Relaxed structures from a DFT study of these cases:
- Al on W's site in WSi2 (I4/mmm)
- Al on Si's site in WSi2 (I4/mmm)

They can include metastable forms and reference structures, such as a clean host or a free molecule. Learned potentials proposed many of the starting structures, and made any amorphous part.

A periodic cell (AlSi150W74), relaxed in r2SCAN:
225
Lattice="-16.0581 0 0 0 16.0581 0 8.029 8.029 -11.7061" pbc="T T T"
Si -3.204 9.648 -10.413
Si 0 9.639 -10.418
Si 3.204 9.648 -10.413
Si -6.374 9.684 -10.415
Si 6.374 9.684 -10.415
Si -6.41 12.854 -10.413
Si -3.201 12.857 -10.416
Si 0 12.85 -10.417
Si 3.201 12.857 -10.416
Si 6.41 12.854 -10.413
Si -6.419 16.058 -10.418
Si -3.208 16.058 -10.417
Si 0 16.058 -10.416
Si 3.208 16.058 -10.417
Si 6.419 16.058 -10.418
Si -6.41 19.262 -10.413
Si -3.201 19.259 -10.416
Si 0 19.266 -10.417
Si 3.201 19.259 -10.416
Si 6.41 19.262 -10.413
Si -6.374 22.432 -10.415
Si 6.374 22.432 -10.415
Si -3.204 22.469 -10.413
Si 0 22.477 -10.418
Si 3.204 22.469 -10.413
Si -8.029 8.029 -9.077
Si -4.807 8.029 -9.093
Si -1.605 8.029 -9.091
Si 1.605 8.029 -9.091
Si 4.807 8.029 -9.093
Si -4.809 11.249 -9.089
Si -1.602 11.244 -9.092
Si 1.602 11.244 -9.092
Si 4.809 11.249 -9.089
Si -8.029 11.251 -9.093
Si -8.029 14.453 -9.091
Si -4.814 14.456 -9.092
Si -1.604 14.454 -9.09
Si 1.604 14.454 -9.09
Si 4.814 14.456 -9.092
Si -8.029 17.663 -9.091
Si -4.814 17.66 -9.092
Si -1.604 17.662 -9.09
Si 1.604 17.662 -9.09
Si 4.814 17.66 -9.092
Si -8.029 20.865 -9.093
Si -4.809 20.867 -9.089
Si -1.602 20.872 -9.092
Si 1.602 20.872 -9.092
Si 4.809 20.867 -9.089
W -9.635 6.423 -7.817
W -6.423 6.423 -7.817
W -3.211 6.422 -7.804
W 0 6.423 -7.805
W 3.211 6.422 -7.804
W -9.635 9.635 -7.817
W -6.423 9.635 -7.817
W -3.211 9.636 -7.804
W 0 9.635 -7.805
W 3.211 9.636 -7.804
W -9.636 12.847 -7.804
W -6.422 12.847 -7.804
W -3.211 12.848 -7.803
W 0 12.848 -7.801
W 3.211 12.848 -7.803
W -9.635 16.058 -7.805
W -6.423 16.058 -7.805
W -3.21 16.058 -7.801
W 0 16.058 -7.795
W 3.21 16.058 -7.801
W -9.636 19.27 -7.804
W -6.422 19.27 -7.804
W -3.211 19.269 -7.803
W 0 19.268 -7.801
W 3.211 19.269 -7.803
Si -11.241 4.817 -6.514
Si -8.029 4.813 -6.515
Si -4.817 4.817 -6.514
Si -1.606 4.817 -6.515
Si 1.606 4.817 -6.515
Si -11.245 8.029 -6.515
Si -8.029 8.029 -6.518
Si -4.813 8.029 -6.515
Si -1.605 8.029 -6.515
Si 1.605 8.029 -6.515
Si -11.241 11.241 -6.514
Si -8.029 11.245 -6.515
Si -4.817 11.241 -6.514
Si -1.606 11.241 -6.515
Si 1.606 11.241 -6.515
Si -11.241 14.452 -6.515
Si -8.029 14.453 -6.515
Si -4.817 14.452 -6.515
Si -1.607 14.451 -6.511
Si 1.607 14.451 -6.511
Si -11.241 17.664 -6.515
Si -8.029 17.663 -6.515
Si -4.817 17.664 -6.515
Si -1.607 17.665 -6.511
Si 1.607 17.665 -6.511
Si -9.636 6.422 -5.195
Si -6.422 6.422 -5.195
Si -3.212 6.423 -5.191
Si 0 6.424 -5.192
Si 3.212 6.423 -5.191
Si -9.636 9.636 -5.195
Si -6.422 9.636 -5.195
Si -3.212 9.635 -5.191
Si 0 9.634 -5.192
Si 3.212 9.635 -5.191
Si -9.635 12.847 -5.191
Si -6.423 12.847 -5.191
Si -3.212 12.846 -5.193
Si 0 12.842 -5.191
Si 3.212 12.846 -5.193
Si -9.634 16.058 -5.192
Si -6.424 16.058 -5.192
Si -3.216 16.058 -5.191
Si 0 16.058 -5.188
Si 3.216 16.058 -5.191
Si -9.635 19.27 -5.191
Si -6.423 19.27 -5.191
Si -3.212 19.27 -5.193
Si 0 19.274 -5.191
Si 3.212 19.27 -5.193
W -11.24 4.819 -3.904
W -8.029 4.819 -3.905
W -4.819 4.819 -3.904
W -1.607 4.818 -3.903
W 1.607 4.818 -3.903
W -11.239 8.029 -3.905
W -8.029 8.029 -3.911
W -4.819 8.029 -3.905
W -1.606 8.029 -3.901
W 1.606 8.029 -3.901
W -11.24 11.24 -3.904
W -8.029 11.239 -3.905
W -4.819 11.24 -3.904
W -1.607 11.241 -3.903
W 1.607 11.241 -3.903
W -11.241 14.451 -3.903
W -8.029 14.452 -3.901
W -4.818 14.451 -3.903
W -1.606 14.452 -3.889
W 1.606 14.452 -3.889
W -11.241 17.665 -3.903
W -8.029 17.664 -3.901
W -4.818 17.665 -3.903
W -1.606 17.664 -3.889
W 1.606 17.664 -3.889
Si -12.838 3.22 -2.617
Si -9.631 3.215 -2.614
Si -6.427 3.215 -2.614
Si -3.22 3.22 -2.617
Si 0 3.222 -2.613
Si -12.843 6.427 -2.614
Si -9.633 6.425 -2.616
Si -6.425 6.425 -2.616
Si -3.215 6.427 -2.614
Si 0 6.424 -2.615
Si -12.843 9.631 -2.614
Si -9.633 9.633 -2.616
Si -6.425 9.633 -2.616
Si -3.215 9.631 -2.614
Si 0 9.634 -2.615
Si -12.838 12.838 -2.617
Si -9.631 12.843 -2.614
Si -6.427 12.843 -2.614
Si -3.22 12.838 -2.617
Si 0 12.836 -2.613
Si -12.836 16.058 -2.613
Si -9.634 16.058 -2.615
Si -6.424 16.058 -2.615
Si -3.222 16.058 -2.613
Si 0 16.058 -2.629
Si -11.233 1.619 -1.294
Si -8.029 1.61 -1.288
Si -4.825 1.619 -1.294
Si -14.403 1.655 -1.291
Si -1.655 1.655 -1.291
Si -14.439 4.825 -1.294
Si -11.23 4.828 -1.29
Si -8.029 4.821 -1.289
Si -4.828 4.828 -1.29
Si -1.619 4.825 -1.294
Si -14.448 8.029 -1.288
Si -11.237 8.029 -1.289
Si -8.029 8.029 -1.29
Si -4.821 8.029 -1.289
Si -1.61 8.029 -1.288
Si -14.439 11.233 -1.294
Si -11.23 11.23 -1.29
Si -8.029 11.237 -1.289
Si -4.828 11.23 -1.29
Si -1.619 11.233 -1.294
Si -14.403 14.403 -1.291
Si -11.233 14.439 -1.294
Si -8.029 14.448 -1.288
Si -4.825 14.439 -1.294
Si -1.655 14.403 -1.291
W -12.871 0 0
W -9.655 0 0
W -6.404 0 0
W -3.187 0 0
Al 0 0 0
W -12.833 3.225 0
W -9.633 3.213 0
W -6.425 3.213 0
W -3.225 3.225 0
W 0 3.187 0
W -12.845 6.425 0
W -9.633 6.425 0
W -6.425 6.425 0
W -3.213 6.425 0
W 0 6.404 0
W -12.845 9.633 0
W -9.633 9.633 0
W -6.425 9.633 0
W -3.213 9.633 0
W 0 9.655 0
W -12.833 12.833 0
W -9.633 12.845 0
W -6.425 12.845 0
W -3.225 12.833 0
W 0 12.871 0

A periodic cell (AlSi149W75), relaxed in r2SCAN:
225
Lattice="-16.0581 0 0 0 16.0581 0 8.029 8.029 -11.7061" pbc="T T T"
W -8.003 8.055 -11.682
W 4.792 8.055 -11.682
W -8.003 20.85 -11.682
W 4.792 20.85 -11.682
Si -6.425 9.633 -10.415
Si -3.213 9.633 -10.417
Si 0.001 9.633 -10.417
Si 3.214 9.633 -10.415
Si 6.423 9.636 -10.411
Si -6.425 12.845 -10.417
Si -3.212 12.846 -10.418
Si 0 12.846 -10.418
Si 3.213 12.845 -10.417
Si 6.423 12.846 -10.417
Si -6.425 16.059 -10.417
Si -3.212 16.058 -10.418
Si 0 16.058 -10.418
Si 3.213 16.059 -10.417
Si 6.423 16.059 -10.417
Si -6.425 19.272 -10.415
Si -3.213 19.271 -10.417
Si 0.001 19.271 -10.417
Si 3.214 19.272 -10.415
Si 6.423 19.269 -10.411
Si -6.422 22.481 -10.411
Si -3.212 22.481 -10.417
Si 0.001 22.481 -10.417
Si 3.211 22.481 -10.411
Si 6.423 22.481 -10.445
Si -8.03 8.028 -9.092
Si -4.818 8.029 -9.093
Si -1.606 8.029 -9.094
Si 1.606 8.029 -9.093
Si 4.819 8.028 -9.092
Si -8.029 11.24 -9.093
Si -4.818 11.241 -9.094
Si -1.606 11.24 -9.094
Si 1.606 11.241 -9.094
Si 4.817 11.24 -9.093
Si -8.029 14.452 -9.094
Si -4.819 14.452 -9.094
Si -1.606 14.452 -9.095
Si 1.607 14.452 -9.094
Si 4.818 14.452 -9.094
Si -8.029 17.664 -9.093
Si -4.818 17.664 -9.094
Si -1.606 17.665 -9.094
Si 1.606 17.664 -9.094
Si 4.817 17.664 -9.093
Si -8.03 20.877 -9.092
Si -4.818 20.875 -9.093
Si -1.606 20.876 -9.094
Si 1.606 20.875 -9.093
Si 4.819 20.877 -9.092
W -9.635 6.423 -7.808
W -6.421 6.423 -7.799
W -3.211 6.423 -7.803
W -0.001 6.423 -7.803
W 3.21 6.423 -7.799
W -9.635 9.637 -7.799
W -6.421 9.637 -7.801
W -3.211 9.634 -7.805
W 0 9.634 -7.805
W 3.21 9.637 -7.801
W -9.635 12.847 -7.803
W -6.424 12.847 -7.805
W -3.213 12.845 -7.808
W 0.001 12.845 -7.808
W 3.212 12.847 -7.805
W -9.635 16.058 -7.803
W -6.424 16.058 -7.805
W -3.213 16.059 -7.808
W 0.001 16.059 -7.808
W 3.212 16.058 -7.805
W -9.635 19.268 -7.799
W -6.421 19.268 -7.801
W -3.211 19.27 -7.805
W 0 19.27 -7.805
W 3.21 19.268 -7.801
Si -11.241 4.817 -6.515
Si -8.029 4.817 -6.515
Si -4.817 4.817 -6.514
Si -1.606 4.817 -6.515
Si 1.606 4.817 -6.514
Si -11.241 8.03 -6.515
Si -8.029 8.03 -6.515
Si -4.817 8.029 -6.514
Si -1.606 8.029 -6.515
Si 1.606 8.029 -6.514
Si -11.241 11.241 -6.514
Si -8.029 11.241 -6.514
Si -4.818 11.24 -6.515
Si -1.606 11.241 -6.516
Si 1.606 11.24 -6.515
Si -11.241 14.452 -6.515
Si -8.029 14.452 -6.515
Si -4.818 14.452 -6.516
Si -1.606 14.452 -6.521
Si 1.606 14.452 -6.516
Si -11.241 17.664 -6.514
Si -8.029 17.664 -6.514
Si -4.818 17.664 -6.515
Si -1.606 17.664 -6.516
Si 1.606 17.664 -6.515
Si -9.635 6.423 -5.193
Si -6.423 6.423 -5.19
Si -3.211 6.423 -5.191
Si -0.001 6.423 -5.191
Si 3.211 6.423 -5.19
Si -9.635 9.636 -5.19
Si -6.423 9.635 -5.191
Si -3.211 9.634 -5.191
Si -0.001 9.634 -5.191
Si 3.211 9.635 -5.191
Si -9.635 12.847 -5.191
Si -6.424 12.847 -5.191
Si -3.213 12.845 -5.196
Si 0.001 12.845 -5.196
Si 3.212 12.847 -5.191
Si -9.635 16.058 -5.191
Si -6.424 16.058 -5.191
Si -3.213 16.059 -5.196
Si 0.001 16.059 -5.196
Si 3.212 16.058 -5.191
Si -9.635 19.269 -5.19
Si -6.423 19.269 -5.191
Si -3.211 19.27 -5.191
Si -0.001 19.27 -5.191
Si 3.211 19.269 -5.191
W -11.24 4.818 -3.901
W -8.029 4.818 -3.901
W -4.817 4.817 -3.902
W -1.606 4.819 -3.902
W 1.606 4.817 -3.902
W -11.24 8.029 -3.901
W -8.029 8.029 -3.901
W -4.817 8.029 -3.902
W -1.606 8.027 -3.902
W 1.606 8.029 -3.902
W -11.241 11.241 -3.902
W -8.029 11.241 -3.902
W -4.818 11.24 -3.903
W -1.606 11.234 -3.907
W 1.606 11.24 -3.903
W -11.239 14.452 -3.902
W -8.031 14.452 -3.902
W -4.824 14.452 -3.907
W -1.606 14.452 -3.941
W 1.612 14.452 -3.907
W -11.241 17.664 -3.902
W -8.029 17.664 -3.902
W -4.818 17.664 -3.903
W -1.606 17.671 -3.907
W 1.606 17.664 -3.903
Si -12.847 3.211 -2.613
Si -9.635 3.211 -2.613
Si -6.423 3.211 -2.613
Si -3.209 3.21 -2.611
Si -0.003 3.21 -2.611
Si -12.847 6.423 -2.613
Si -9.635 6.423 -2.613
Si -6.423 6.423 -2.613
Si -3.211 6.423 -2.612
Si -0.001 6.423 -2.612
Si -12.847 9.635 -2.613
Si -9.635 9.635 -2.613
Si -6.423 9.635 -2.613
Si -3.209 9.637 -2.611
Si -0.003 9.637 -2.611
Si -12.849 12.849 -2.611
Si -9.635 12.847 -2.612
Si -6.421 12.849 -2.611
Si -3.207 12.851 -2.617
Si -0.005 12.851 -2.617
Si -12.849 16.055 -2.611
Si -9.635 16.057 -2.612
Si -6.421 16.055 -2.611
Si -3.207 16.053 -2.617
Si -0.005 16.053 -2.617
Si -14.451 1.607 -1.291
Si -11.242 1.604 -1.289
Si -8.028 1.604 -1.289
Si -4.818 1.607 -1.291
Si -1.606 1.584 -1.286
Si -14.454 4.817 -1.289
Si -11.241 4.817 -1.29
Si -8.028 4.817 -1.29
Si -4.816 4.817 -1.289
Si -1.606 4.815 -1.289
Si -14.454 8.03 -1.289
Si -11.241 8.03 -1.29
Si -8.028 8.03 -1.29
Si -4.816 8.03 -1.289
Si -1.606 8.031 -1.289
Si -14.451 11.24 -1.291
Si -11.242 11.242 -1.289
Si -8.028 11.242 -1.289
Si -4.818 11.24 -1.291
Si -1.606 11.262 -1.286
Si -14.474 14.452 -1.286
Si -11.243 14.452 -1.289
Si -8.027 14.452 -1.289
Si -4.796 14.452 -1.286
Al -1.606 14.452 -1.31
W -9.635 0 0
W -12.846 3.212 0
W -9.635 3.211 -0.001
W -6.424 3.212 0
W -3.21 3.216 0
W -0.001 3.216 0
W -12.847 6.423 -0.001
W -9.635 6.423 -0.001
W -6.423 6.423 -0.001
W -3.212 6.423 0
W 0 6.423 0
W -12.846 9.634 0
W -9.635 9.635 -0.001
W -6.424 9.634 0
W -3.21 9.631 0
W -0.001 9.631 0
W -12.842 12.848 0
W -9.635 12.846 0
W -6.427 12.848 0
W -12.842 16.057 0
W -6.427 16.057 0
